Relaxed structures: P63mc ZnO(10-10) on P4/mbm RbAlF4(100)

2 cells of ZnO(10-10) on 1 of RbAlF4(100), with [0001] along [010]; the film is strained by −2.5% and −3.6% in the plane and +3.6% along its normal. The learned potential PET-MAD placed the film on the substrate, for up to three pairs of terminations. DFT then relaxed up to 6 Å on each side of the interface, with the rest of the substrate held and the rest of the film rigid, and the same atoms of each slab alone.

The slab of P4/mbm RbAlF4(100) alone (8 Al, 32 F and 8 Rb atoms), relaxed in r2SCAN+rVV10:
48
Lattice="5.0745 0 0 0 6.233 0 0 0 33.6" pbc="T T F"
F 3.98 0.006 6.948
Rb 4.861 3.125 7.505
F 2.243 1.668 7.673
F 2.244 4.573 7.668
Al 2.605 0.004 7.993
F 1.03 0.002 8.981
F 3.512 0.002 9.507
Rb 2.479 3.118 10.383
Al 0.009 0.001 10.491
F 5.041 1.76 10.457
F 5.041 4.475 10.451
F 1.518 0 11.51
F 4.064 6.231 12.014
Al 2.537 0 13.032
F 2.537 1.762 13.032
Rb 0 3.116 13.032
F 2.537 4.471 13.032
F 1.022 0 14.054
F 3.559 0 14.547
Al 0 0 15.569
F 0 1.762 15.569
Rb 2.537 3.116 15.569
F 0 4.471 15.569
F 1.515 0 16.592
F 4.053 0 17.085
Al 2.537 0 18.107
F 2.537 1.762 18.107
Rb 0 3.116 18.107
F 2.537 4.471 18.107
F 1.022 0 19.129
F 3.559 0 19.622
Al 0 0 20.644
F 0 1.762 20.644
Rb 2.537 3.116 20.644
F 0 4.471 20.644
F 1.519 6.225 21.67
F 4.052 6.215 22.163
F 2.526 1.81 23.123
Al 2.549 0.049 23.194
Rb 5.021 3.094 23.226
F 2.476 4.535 23.312
F 0.985 0.176 24.188
F 3.588 0.17 24.684
F 4.66 4.422 25.682
Al 0.072 6.084 25.67
Rb 2.329 2.944 26.154
F 4.862 1.401 26.361
F 1.464 5.737 26.628

The strained slab of P63mc ZnO(10-10) alone (32 O and 32 Zn atoms), relaxed in r2SCAN+rVV10:
64
Lattice="5.0745 0 0 0 6.233 0 0 0 34.56" pbc="T T F"
O 4.335 0.096 6.604
O 4.335 3.212 6.604
Zn 2.537 0.097 6.952
Zn 2.537 3.214 6.952
Zn 4.878 1.654 7.554
Zn 4.878 4.77 7.554
O 1.747 1.656 7.702
O 1.747 4.772 7.702
O 4.301 1.65 9.495
O 4.301 4.766 9.495
Zn 2.349 1.65 9.585
Zn 2.349 4.766 9.585
Zn 4.854 0.091 10.528
Zn 4.854 3.207 10.528
O 1.749 0.092 10.572
O 1.749 3.208 10.572
Zn 2.337 0.085 12.42
O 4.302 0.09 12.409
Zn 2.337 3.202 12.42
O 4.302 3.206 12.409
Zn 4.874 1.645 13.443
Zn 4.874 4.762 13.443
O 1.765 1.646 13.453
O 1.765 4.763 13.453
Zn 2.337 1.644 15.319
O 4.302 1.648 15.308
Zn 2.337 4.76 15.319
O 4.302 4.764 15.308
Zn 4.874 0.087 16.342
Zn 4.874 3.204 16.342
O 1.765 0.088 16.352
O 1.765 3.205 16.352
Zn 2.337 0.085 18.217
O 4.302 0.09 18.207
Zn 2.337 3.202 18.217
O 4.302 3.206 18.207
Zn 4.874 1.645 19.24
Zn 4.874 4.762 19.24
O 1.765 1.646 19.25
O 1.765 4.763 19.25
Zn 2.337 1.644 21.116
O 4.302 1.648 21.105
Zn 2.337 4.76 21.116
O 4.302 4.764 21.105
O 1.765 0.088 22.149
Zn 4.874 0.087 22.139
O 1.765 3.205 22.149
Zn 4.874 3.204 22.139
Zn 2.317 0.089 24.031
O 4.284 0.092 23.987
Zn 2.317 3.205 24.031
O 4.284 3.208 23.987
Zn 4.887 1.65 24.975
Zn 4.887 4.766 24.975
O 1.763 1.648 25.065
O 1.763 4.764 25.065
O 4.285 1.654 26.858
O 4.285 4.771 26.858
Zn 2.343 1.652 27.005
Zn 2.343 4.768 27.005
Zn 0 0.096 27.607
Zn 0 3.213 27.607
O 1.798 0.093 27.956
O 1.798 3.21 27.956

The interface (8 Al, 32 F, 32 O, 8 Rb and 32 Zn atoms), relaxed in r2SCAN+rVV10:
112
Lattice="5.0745 0 0 0 6.233 0 0 0 57.6" pbc="T T F"
F 1.444 0.009 7.044
Rb 0.32 3.124 7.931
F 2.994 1.639 8.213
F 2.988 4.606 8.217
Al 2.462 0.008 8.434
F 1.054 0.013 9.501
F 3.541 0.009 9.967
Rb 2.603 3.122 10.89
F 0.018 4.479 10.947
Al 5.06 0.004 11.004
F 0.017 1.761 10.963
F 1.51 0 12.023
F 4.054 6.23 12.514
Al 2.537 0 13.541
F 2.537 1.762 13.541
Rb 0 3.116 13.541
F 2.537 4.471 13.541
F 1.022 0 14.563
F 3.559 0 15.056
Al 0 0 16.078
F 0 1.762 16.078
Rb 2.537 3.116 16.078
F 0 4.471 16.078
F 1.515 0 17.1
F 4.053 0 17.594
Al 2.537 0 18.616
F 2.537 1.762 18.616
Rb 0 3.116 18.616
F 2.537 4.471 18.616
F 1.022 0 19.638
F 3.559 0 20.131
Al 0 0 21.153
F 0 1.762 21.153
Rb 2.537 3.116 21.153
F 0 4.471 21.153
F 1.533 0.007 22.159
F 4.077 6.207 22.694
F 2.624 1.818 23.609
Al 2.533 0.07 23.668
Rb 0.057 3.093 23.771
F 2.507 4.564 23.815
F 0.999 0.267 24.677
F 3.516 0.135 25.259
Al 5.028 0.029 26.141
F 0.386 4.592 26.066
F 0.249 1.678 26.558
Rb 2.712 3.326 26.84
F 4.299 5.95 27.703
O 1.995 1.959 29.18
O 1.941 5.028 29.168
Zn 0.082 5.122 29.388
Zn 0.168 1.929 29.505
Zn 2.526 0.358 30.125
Zn 2.491 3.516 30.225
O 4.46 3.523 30.222
O 4.465 0.419 30.352
O 1.951 0.396 32.071
O 1.927 3.513 32.11
Zn 5.043 3.525 32.126
Zn 0.002 0.402 32.197
Zn 2.502 1.943 33.123
Zn 2.498 5.082 33.125
O 4.466 1.978 33.159
O 4.463 5.064 33.16
O 1.941 1.958 35.001
Zn 5.051 1.954 35.011
O 1.941 5.075 35.001
Zn 5.051 5.07 35.011
Zn 2.513 0.397 36.034
O 4.479 0.398 36.044
Zn 2.513 3.514 36.034
O 4.479 3.515 36.044
O 1.941 0.4 37.899
Zn 5.051 0.396 37.91
O 1.941 3.517 37.899
Zn 5.051 3.512 37.91
Zn 2.513 1.956 38.933
O 4.479 1.957 38.943
Zn 2.513 5.072 38.933
O 4.479 5.073 38.943
O 1.941 1.958 40.798
Zn 5.051 1.954 40.808
O 1.941 5.075 40.798
Zn 5.051 5.07 40.808
Zn 2.513 0.397 41.832
O 4.479 0.398 41.841
Zn 2.513 3.514 41.832
O 4.479 3.515 41.841
O 1.941 0.4 43.696
Zn 5.051 0.396 43.707
O 1.941 3.517 43.696
Zn 5.051 3.512 43.707
Zn 2.513 1.956 44.73
O 4.479 1.957 44.74
Zn 2.513 5.072 44.73
O 4.479 5.073 44.74
O 1.924 1.96 46.578
Zn 5.031 1.957 46.622
O 1.924 5.077 46.578
Zn 5.031 5.074 46.622
Zn 2.526 0.401 47.566
Zn 2.526 3.518 47.566
O 4.477 0.4 47.656
O 4.477 3.517 47.656
O 1.924 0.406 49.449
O 1.924 3.523 49.449
Zn 5.056 0.404 49.596
Zn 5.056 3.52 49.596
Zn 2.714 1.965 50.198
Zn 2.714 5.081 50.198
O 4.512 1.962 50.547
O 4.512 5.078 50.547

The slab of P4/mbm RbAlF4(100) alone (8 Al, 32 F and 8 Rb atoms), relaxed in r2SCAN+rVV10:
48
Lattice="5.0745 0 0 0 6.233 0 0 0 33.6" pbc="T T F"
F 1.444 0.009 6.552
Rb 0.32 3.124 7.439
F 2.994 1.639 7.721
F 2.988 4.606 7.725
Al 2.462 0.008 7.941
F 1.054 0.013 9.009
F 3.541 0.009 9.475
Rb 2.603 3.122 10.398
Al 5.06 0.004 10.512
F 0.017 1.761 10.471
F 0.018 4.479 10.455
F 1.51 0 11.531
F 4.054 6.23 12.022
Al 2.537 0 13.049
F 2.537 1.762 13.049
Rb 0 3.116 13.049
F 2.537 4.471 13.049
F 1.022 0 14.071
F 3.559 0 14.564
Al 0 0 15.586
F 0 1.762 15.586
Rb 2.537 3.116 15.586
F 0 4.471 15.586
F 1.515 0 16.608
F 4.053 0 17.102
Al 2.537 0 18.123
F 2.537 1.762 18.123
Rb 0 3.116 18.123
F 2.537 4.471 18.123
F 1.022 0 19.146
F 3.559 0 19.639
Al 0 0 20.661
F 0 1.762 20.661
Rb 2.537 3.116 20.661
F 0 4.471 20.661
F 1.513 6.197 21.694
F 4.039 0.007 22.162
F 2.53 1.831 23.087
Al 2.525 0.075 23.201
Rb 0.051 3.097 23.255
F 2.596 4.569 23.403
F 1.036 0.181 24.257
F 3.639 0.316 24.658
F 0.459 4.484 25.66
Al 4.975 6.121 25.74
Rb 2.826 3.056 26.268
F 0.466 1.385 26.351
F 3.869 5.745 27.003
